Relaxed structures: amorphous Hf56Lu44 oxynitride with 50% N

A learned potential made each cell by melting and quenching, and DFT then relaxed it at 0 K.

A cell of the glass, with its volume free (Hf24Lu18N30O30), relaxed in r2SCAN+rVV10:
102
Lattice="11.1438 0 0 0 11.1438 0 0 0 11.1438" pbc="T T T"
Hf 6.297 3.327 0.233
Hf 0.615 3.729 0.226
O 8.746 9.453 0.412
Lu 3.389 5.908 0.513
O 7.957 1.74 0.69
O 0.357 10.704 0.793
N 9.305 6.275 0.852
Lu 4.826 8.98 0.99
Lu 9.431 0.236 1.111
O 0.546 7.887 1.243
Hf 3.317 1.429 1.329
O 10.411 2.773 1.611
Lu 7.771 7.682 1.706
N 3.425 10.593 1.665
O 6.907 3.875 2.025
N 1.027 5.014 1.959
Lu 1.583 9.484 2.179
N 3.851 7.416 2.321
Hf 10.718 6.455 2.395
O 4.707 1.827 2.833
N 1.891 2.07 2.833
Lu 8.471 2.506 2.763
O 4.073 4.405 2.772
N 6.248 9.281 2.826
N 8.926 0.276 3.239
Hf 0.374 3.376 3.232
Lu 2.609 5.941 3.403
N 6.698 6.32 3.445
N 9.218 8.141 3.49
Hf 5.912 4.453 3.622
Lu 4.88 10.952 3.651
Hf 5.149 7.749 3.892
Hf 3.326 2.731 4.045
N 9.846 5.213 4.049
N 0.67 10.393 3.985
N 0.955 7.164 4.181
Hf 7.927 9.85 4.227
N 10.055 2.561 4.41
O 7.222 3.026 4.564
Hf 8.333 6.524 4.708
Hf 10.317 0.584 4.805
O 1.83 4.209 4.756
Hf 10.795 8.653 4.847
N 3.91 9.352 4.987
O 6.486 0.037 5.145
O 3.996 6.364 5.053
N 3.653 1.117 5.33
O 4.879 3.642 5.275
Hf 2.142 10.67 5.34
O 7.029 8.252 5.473
Hf 0.26 5.616 5.612
N 9.471 10.082 5.764
Hf 8.926 3.493 5.909
Hf 5.934 1.941 6.139
O 10 7.154 6.097
Lu 2.779 7.744 6.257
O 7.836 5.351 6.352
O 1.152 9.193 6.45
N 1.108 0.818 6.655
Lu 3.494 4.693 6.683
Lu 5.65 9.531 6.675
O 9.646 1.605 6.889
N 10.612 4.223 6.964
N 1.689 6.05 7.067
N 7.474 2.626 7.294
O 5.209 0.375 7.423
Hf 3.145 1.462 7.366
O 4.885 5.817 7.704
Lu 10.723 10.336 7.725
Hf 0.16 2.406 7.765
N 4.658 2.881 7.823
Lu 8.627 7.401 7.774
O 4.068 8.484 7.788
O 2.054 3.216 7.891
Lu 6.454 4.427 8.104
O 6.793 8.543 8.285
Hf 0.605 5.323 8.682
O 9.233 9.219 8.911
Hf 8.598 1.953 8.97
O 7.51 6.095 9.102
N 3.022 0.457 9.156
N 10.263 6.635 9.203
N 10.564 0.986 9.28
Lu 5.41 7.061 9.336
O 7.38 0.433 9.368
Lu 3.142 9.374 9.392
Hf 5.21 0.694 9.481
O 0.945 9.577 9.472
N 10.455 3.793 9.687
Lu 3.46 3.389 9.77
O 7.645 3.569 9.854
Hf 7.359 9.549 9.95
Hf 9.042 5.321 10.22
N 5.261 10.002 10.151
Hf 1.09 0.435 10.282
N 1.913 4.992 10.261
N 5.065 4.862 10.6
O 3.699 7.702 10.608
Lu 10.541 8.36 10.62
N 4.813 2.005 11.035
N 1.888 2.185 11.062
O 6.593 7.951 11.09

A cell of the glass, with its volume free (Hf22Lu18N28O29), relaxed in r2SCAN+rVV10:
97
Lattice="11.0988 0 0 0 11.0988 0 0 0 11.0988" pbc="T T T"
O 8.578 3.406 0.084
Lu 3.881 7.389 0.093
O 2.626 9.195 0.106
Lu 0.821 5.444 0.195
Hf 9.496 7.465 0.253
Hf 6.561 10.008 0.277
N 0.275 3.332 0.763
Lu 7.123 4.947 0.776
N 6.482 1.115 0.862
Hf 4.808 2.237 0.93
O 0.672 10.808 0.892
Lu 9.723 10.754 0.918
O 2.783 5.628 1.038
N 9.775 5.641 1.32
N 3.163 1.176 1.4
O 7.527 6.944 1.404
O 5.118 4.16 1.583
Lu 1.095 8.798 1.683
O 9.916 8.736 2.026
Hf 9.665 3.725 2.09
Lu 1.72 2.687 2.269
N 6.938 9.798 2.298
O 7.584 3.426 2.521
N 4.633 7.28 2.468
Hf 3.95 5.352 2.686
N 9.361 0.588 2.871
Hf 6.654 7.923 2.896
Lu 7.25 1.217 2.961
Hf 9.661 6.635 3.203
Hf 3.308 0.076 3.321
O 11.087 2.957 3.387
N 2.327 9.308 3.386
O 5.025 1.392 3.598
N 0.507 6.611 3.567
O 2.603 4.125 3.668
Hf 9.039 9.765 3.745
N 9.315 4.818 4.008
O 1.973 1.265 4.112
N 8.289 7.882 4.28
Hf 3.914 8.342 4.272
O 5.25 4.785 4.393
Lu 10.875 1.129 4.536
Hf 7.389 4.184 4.515
Lu 0.414 4.68 4.781
O 5.834 7.799 4.894
N 10.682 9.826 4.91
N 4.162 10.277 5.047
O 7.504 10.46 4.978
Lu 1.037 7.971 5.135
N 7.384 2.325 5.212
Lu 5.813 0.575 5.528
Lu 3.724 3.309 5.485
N 3.227 6.988 5.614
O 10.358 2.814 5.888
Hf 5.328 6.098 6.091
O 7.182 5.286 6.233
Hf 7.262 8.813 6.154
O 1.818 3.726 6.445
O 0.382 6.212 6.491
O 0.805 0.71 6.6
Lu 2.7 10.831 6.624
O 4.226 1.549 6.775
Hf 10.558 10.065 6.938
Hf 8.521 2.372 7.019
O 1.354 9.125 7.093
N 4.326 4.683 7.21
N 9.209 0.558 7.307
O 5.922 10.265 7.274
Hf 0.556 2.524 7.442
Lu 2.408 5.866 7.532
O 5.991 7.583 7.486
N 8.77 8.83 7.504
Lu 10.196 5.593 8.143
N 6.83 2.533 8.337
N 9.944 3.423 8.379
Hf 5.079 0.847 8.547
Hf 4.55 8.811 8.484
Hf 5.401 3.961 8.82
N 3.466 10.636 8.759
N 3.184 7.406 8.977
Hf 8.709 10.384 8.989
O 0.919 5.241 9.129
O 10.762 9.996 9.068
O 1.022 1.781 9.331
Lu 7.094 7.269 9.338
Lu 1.379 8.667 9.397
O 6.746 0.062 9.559
O 8.998 6.419 9.69
N 4.617 2.338 9.99
N 6.108 5.405 10.008
Hf 10.457 2.574 10.205
N 9.22 0.947 10.329
Hf 7.457 1.933 10.307
N 5.497 8.606 10.264
Lu 2.251 0.337 10.68
N 8.324 9.194 10.725
N 0.36 7.577 10.994

A cell of the glass, with its volume free (Hf24Lu19N31O30), relaxed in r2SCAN+rVV10:
104
Lattice="11.2723 0 0 0 11.2723 0 0 0 11.2723" pbc="T T T"
O 6.924 2.881 0.115
O 9.177 8.519 0.182
O 8.407 5.271 0.415
Hf 2.535 8.744 0.608
N 3.469 10.697 0.632
N 0.183 11.245 0.629
Hf 2.868 3.357 0.821
Hf 1.089 6.039 0.772
Hf 4.336 6.136 0.779
O 9.904 2.261 1.028
N 5.922 7.273 1.03
Lu 10.771 9.282 1.429
Lu 7.896 1.483 1.54
O 2.156 1.598 1.633
N 1.173 4.175 1.677
O 4.452 4.236 1.702
Hf 6.062 9.276 1.747
Lu 10.128 4.25 1.83
N 2.7 6.974 1.821
O 10.767 6.597 1.979
Lu 7.624 6.453 2.074
Hf 0.04 1.305 2.43
O 1.7 9.472 2.528
Hf 3.134 11.103 2.602
O 7.022 10.997 2.66
N 7.463 8.393 3.001
N 4.505 9.523 3.225
N 9.766 0.219 3.35
O 7.49 2.637 3.368
O 9.058 5.417 3.464
O 10.175 8.814 3.478
N 10.679 2.87 3.648
Lu 5.416 3.53 3.602
O 6.427 5.607 3.681
N 4.202 1.418 3.818
Lu 1.88 4.217 3.806
Lu 2.657 7.937 3.8
O 1.495 0.418 3.861
Hf 10.565 6.805 4.031
Hf 8.443 9.857 4.083
Lu 5.811 0.076 4.445
Hf 9.043 1.909 4.484
O 3.847 4.721 4.544
Lu 5.891 7.936 4.583
Lu 0.168 10.184 4.843
N 0.559 5.441 4.885
O 0.828 8.073 5.037
Hf 7.91 5.21 5.149
O 1.812 2.737 5.263
Hf 2.845 1.044 5.404
N 6.872 9.515 5.521
N 3.923 7.477 5.64
O 9.365 6.677 5.748
O 6.16 3.926 5.758
N 7.584 0.896 5.865
N 8.929 3.586 5.938
O 9.593 9.745 5.892
Lu 11.196 3.462 5.989
Hf 4.729 5.52 6.115
O 4.418 10.853 6.104
O 6.654 6.521 6.222
O 10.781 1.044 6.305
O 1.876 10.457 6.258
Lu 0.423 6.645 6.869
Hf 7.494 2.649 7.017
Hf 3.298 8.941 6.958
O 2.867 1.674 7.339
Lu 8.288 7.837 7.302
Hf 6.115 10.423 7.317
Hf 9.261 11.217 7.357
O 0.48 4.665 7.72
O 3.767 4.933 7.737
Lu 1.099 0.514 7.899
N 1.983 7.714 8.068
N 4.966 8.88 8.222
N 7.863 9.817 8.234
O 10.363 7.606 8.422
N 8.676 1.668 8.495
Lu 4.239 2.677 8.58
N 6.468 3.423 8.698
N 5.487 0.688 8.756
N 10.578 10.584 8.844
Hf 3.245 6.343 9.216
Hf 0.633 8.96 9.237
N 7.638 6.695 9.279
N 2.16 10.438 9.396
O 0.595 1.832 9.534
Lu 0.984 3.901 9.577
Hf 7.034 1.619 9.753
Hf 5.898 7.703 9.949
Lu 4.417 10.384 9.911
N 5.14 5.671 10.125
Hf 6.921 4.756 10.159
N 2.995 2.395 10.336
Hf 8.168 9.799 10.259
Lu 10.12 1.029 10.385
Lu 9.58 6.699 10.363
N 3.797 7.873 10.565
N 2.484 5.198 10.688
O 10.941 5.071 10.776
N 6.276 9.521 10.904
N 8.15 0.34 11.019
Hf 1.929 0.616 10.958
N 0.72 8.097 11.115

A cell of the glass, with its volume free (Hf24Lu18N30O30), relaxed in r2SCAN+rVV10:
102
Lattice="11.2192 0 0 0 11.2192 0 0 0 11.2192" pbc="T T T"
O 5.835 0.471 0.047
O 7.778 8.532 0.049
N 3.027 4.192 0.122
Hf 1.414 5.654 0.325
N 10.412 9.819 0.481
N 10.742 6.919 0.749
N 2.372 7.394 0.843
O 8.117 1.186 1.116
N 5.551 6.329 1.138
O 6.13 3.14 1.367
Hf 0.835 8.843 1.35
O 3.767 0.809 1.534
Lu 10.967 0.819 1.614
O 8.501 5.229 1.746
Lu 8.413 9.994 1.691
Hf 5.914 1.007 2.045
O 10.12 2.869 2.122
Lu 3.139 2.993 2.095
Hf 8.123 3.075 2.109
O 1.336 4.771 2.218
Lu 3.69 6.308 2.467
O 1.211 10.427 2.582
O 1.365 1.943 2.677
Hf 6.873 6.289 2.657
Hf 9.886 6.758 2.674
O 6.527 10.449 2.685
N 8.178 7.898 2.93
N 9.672 11.039 3.229
O 11.204 8.129 3.303
Lu 2.906 0.17 3.531
Hf 0.238 3.562 3.501
N 4.625 1.582 3.643
N 7.308 1.933 3.602
N 4.019 4.394 3.603
N 5.432 7.284 3.938
O 2.526 7.072 4.081
Hf 5.658 3.303 4.214
N 7.351 4.742 4.175
N 10.419 5.367 4.194
Lu 6.749 9.037 4.294
Lu 0.107 10.064 4.365
Hf 8.796 0.914 4.616
N 4.155 9.934 4.864
N 9.956 2.582 5.074
O 1.376 3.138 5.142
Lu 0.689 6.763 5.232
Hf 3.875 7.913 5.196
N 1.718 0.313 5.423
Lu 5.384 0.577 5.484
Hf 9.103 4.463 5.494
Lu 6.31 6.08 5.697
Lu 3.141 4.152 5.778
O 1.328 8.829 5.783
O 7.416 11.018 5.786
N 5.152 2.863 6.141
O 7.181 8.097 6.144
Hf 0.399 1.64 6.229
O 4.295 6.018 6.248
N 10.255 10.963 6.269
Hf 2.771 10.277 6.705
N 1.513 5.531 6.834
N 7.929 5.518 6.91
N 10.459 7.277 6.882
O 3.902 8.412 7.293
Hf 11.138 9.194 7.333
N 4.435 0.021 7.415
Hf 8.472 7.39 7.632
Hf 8.56 10.944 7.603
O 9.983 4.073 7.684
Lu 3.239 6.168 8.079
N 0.841 1.939 8.21
Lu 4.662 2.084 8.184
Hf 0.011 5.75 8.228
O 3.416 3.921 8.292
Hf 5.442 9.569 8.319
N 1.577 9.618 8.417
O 8.932 1.431 8.525
N 9.414 9.339 8.571
Lu 7.719 4.371 8.697
O 6.722 8.03 8.709
O 6.863 11.005 8.732
Hf 10.436 2.693 9.248
O 6.157 2.96 9.433
N 9.358 6.482 9.368
O 1.5 6.756 9.449
Lu 1.091 0.093 9.712
Hf 2.188 3.186 9.695
N 3.065 1.359 9.837
O 4.233 6.688 9.883
O 6.76 5.648 10.027
N 0.308 4.367 10.076
Lu 7.447 1.4 10.249
Hf 2.757 8.339 10.185
N 4.675 9.283 10.151
O 8.726 3.338 10.414
Hf 9.568 8.36 10.467
Hf 6.007 7.481 10.598
O 11.053 1.476 10.78
Lu 5.263 4.478 11.047
Hf 3.896 11.145 10.99
Lu 9.581 5.21 11.071
N 2.121 10.014 11.218

A cell of the glass, with its volume free (Hf22Lu18N28O29), relaxed in r2SCAN+rVV10:
97
Lattice="11.0977 0 0 0 11.0977 0 0 0 11.0977" pbc="T T T"
Lu 8.728 7.051 0.035
O 0.523 0.163 0.131
N 3.298 1.11 0.059
Hf 2.246 7.46 0.087
Hf 5.705 8.622 0.122
N 5.975 2.296 0.197
O 3.24 4.052 0.197
Lu 7.052 4.262 0.347
N 9.052 11.053 0.33
N 0.591 3.188 0.571
N 0.667 6.102 0.632
O 8.671 2.741 0.846
Hf 5.082 0.581 0.937
N 4.203 7.047 0.864
O 10.053 8.701 0.911
Lu 2.145 10.4 1.203
Hf 2.306 2.447 1.318
Lu 10.374 1.378 1.399
N 7.23 8.237 1.443
O 4.33 9.771 1.472
Lu 10.133 4.508 1.65
O 8.305 5.695 1.74
Hf 3.958 5.229 1.778
Hf 8.499 9.812 1.941
O 1.907 8.47 1.968
O 5.794 4.697 2.178
Lu 0.027 7.702 2.531
N 1.513 0.972 2.671
O 5.016 1.073 2.899
N 3.246 3.35 2.985
Lu 3.821 8.275 3.024
Hf 7.425 7.052 3.098
N 9.864 0.076 3.177
O 10.726 3.013 3.349
O 10.891 5.765 3.418
O 2.998 6.097 3.395
N 9.04 8.314 3.542
O 7.26 10.485 3.522
Lu 5.354 3.153 3.728
Lu 1.329 4.377 3.875
Hf 3.08 1.137 4.006
N 5.609 7.504 4.244
Hf 0.031 1.234 4.333
N 3.472 10.146 4.454
O 8.272 5.811 4.559
O 0.699 8.29 4.564
Hf 5.572 10.829 4.608
Hf 8.96 10.142 4.852
Lu 10.004 6.999 5.235
N 4.96 1.554 5.404
Lu 3.647 5.779 5.439
N 1.908 1.755 5.517
N 5.338 4.469 5.453
Hf 1.422 9.689 5.827
N 10.791 10.827 5.797
O 1.718 4.92 5.857
O 8.194 0.671 5.976
Hf 7.036 5.353 6.009
Hf 5.459 8.185 6.146
O 8.964 8.629 6.255
N 6.042 10.067 6.418
Lu 6.754 2.033 6.905
O 3.769 7.362 6.88
O 7.768 3.888 7.029
Hf 3.647 1.16 7.063
O 10.414 2.444 7.058
Lu 1.243 3.262 7.136
N 6.646 6.943 7.213
O 1.106 8.245 7.204
O 9.551 6.237 7.32
Hf 9.58 0.643 7.527
N 2.698 10.501 7.544
Hf 8.365 7.929 8.086
N 5.277 1.359 8.397
Lu 0.309 6.725 8.4
N 2.713 2.411 8.503
Lu 9.274 3.881 8.501
Hf 2.87 8.637 8.467
O 8.475 9.979 8.601
Lu 6.144 10.347 8.644
O 0.304 4.519 8.739
O 10.996 11.045 8.737
N 8.301 1.801 8.761
Lu 5.309 6.527 8.959
N 4.743 8.73 9.245
Lu 1.834 0.441 9.447
N 2.377 6.451 9.392
O 9.981 7.931 9.455
O 5.544 4.478 9.688
Hf 4.513 2.713 9.78
N 7.077 7.518 9.847
N 1.858 9.263 10.229
O 8.817 4.985 10.309
Hf 10.291 9.913 10.272
Hf 1.42 4.677 10.432
Hf 7.728 1.276 10.641
N 6.398 10.623 10.881

A cell of the glass, with its volume free (Hf24Lu19N31O30), relaxed in r2SCAN+rVV10:
104
Lattice="11.2584 0 0 0 11.2584 0 0 0 11.2584" pbc="T T T"
Lu 5.718 7.825 0.022
Lu 10.923 4.306 0.067
Lu 11.09 7.375 0.084
O 9.356 2.895 0.338
Lu 2.48 1.711 0.583
O 4.581 1.693 0.604
Hf 3.082 5.832 0.562
O 7.221 10.993 0.651
N 9.618 8.777 1.019
N 9.431 5.798 1.068
Hf 8.017 1.575 1.245
O 0.641 2.663 1.238
N 9.853 0.354 1.424
O 3.176 3.862 1.49
N 1.196 5.773 1.465
O 7.168 3.966 1.597
N 4.281 7.048 1.637
Lu 5.211 11.017 1.578
O 2.972 11.109 1.646
Hf 5.241 3.321 1.82
O 6.828 8.24 1.777
O 1.12 8.972 1.959
Hf 8.654 7.398 2.197
O 6.209 1.537 2.373
Hf 10.601 9.856 2.524
Hf 8.841 4.444 2.677
Hf 1.576 4.055 2.807
Lu 10.751 1.769 3.01
N 8.642 2.366 3.167
Hf 5.36 8.002 3.19
O 10.792 4.079 3.394
Lu 0.918 7.12 3.351
N 4.636 9.86 3.522
Lu 2.363 10.122 3.529
N 10.086 8.049 3.631
N 7.847 5.923 3.66
N 5.097 3.509 3.853
N 0.322 11.136 3.888
N 1.844 2.407 4.063
Hf 6.943 2.143 4.234
N 1.831 5.322 4.407
O 4.704 6.889 4.737
N 6.947 0.225 4.817
O 7.044 8.494 4.828
O 2.081 8.229 4.897
Lu 6.065 5.078 4.977
Lu 8.832 7.169 5.299
Hf 4.998 11.065 5.291
Hf 3.536 3.089 5.356
Hf 0.981 0.986 5.617
O 2.814 11.033 5.622
Lu 0.268 4.195 5.68
N 7.226 3.366 5.895
Hf 2.858 6.287 5.869
O 10.621 2.185 6.027
Hf 7.735 10.156 6.137
N 4.805 1.661 6.21
N 9.79 5.425 6.333
Lu 5.574 7.912 6.394
N 4.221 4.787 6.45
N 2.036 2.561 6.841
N 5.798 10.029 6.873
Lu 2.105 9.423 6.99
N 6.816 6.258 7.085
N 8.913 8.608 7.095
N 0.308 11.042 7.219
O 8.284 0.456 7.307
Hf 8.217 4.567 7.311
N 1.409 5.606 7.306
Hf 6.75 1.948 7.375
N 3.689 7.541 7.55
Lu 3.301 1.09 7.881
Hf 10.125 1.473 7.95
Lu 10.683 6.42 8.111
O 8.573 2.78 8.205
N 0.754 8.279 8.243
Hf 5.136 5.401 8.261
Hf 10.411 9.573 8.253
N 6.159 3.71 8.588
Lu 1.721 3.751 8.669
O 3.156 10.346 8.721
O 5.422 1.019 8.817
Hf 2.213 6.912 8.838
Hf 7.945 7.508 8.826
O 8.816 5.507 9.106
Lu 5.312 10.191 9.082
N 11.202 2.607 9.415
O 3.377 5.344 9.622
N 9.778 11.179 9.613
O 3.107 2.363 9.695
N 9.695 8.128 9.695
N 7.021 9.015 9.828
O 0.49 5.683 9.878
O 6.364 6.342 9.866
Hf 5.168 2.64 10.092
Lu 7.526 4.45 10.692
O 2.215 7.607 10.814
O 1.252 0.215 10.904
Hf 10.761 1.168 10.923
O 6.98 2.294 10.851
Hf 8.635 9.903 10.882
O 4.589 9.687 11.128
Lu 2.451 9.739 11.246
O 5.2 4.354 11.253
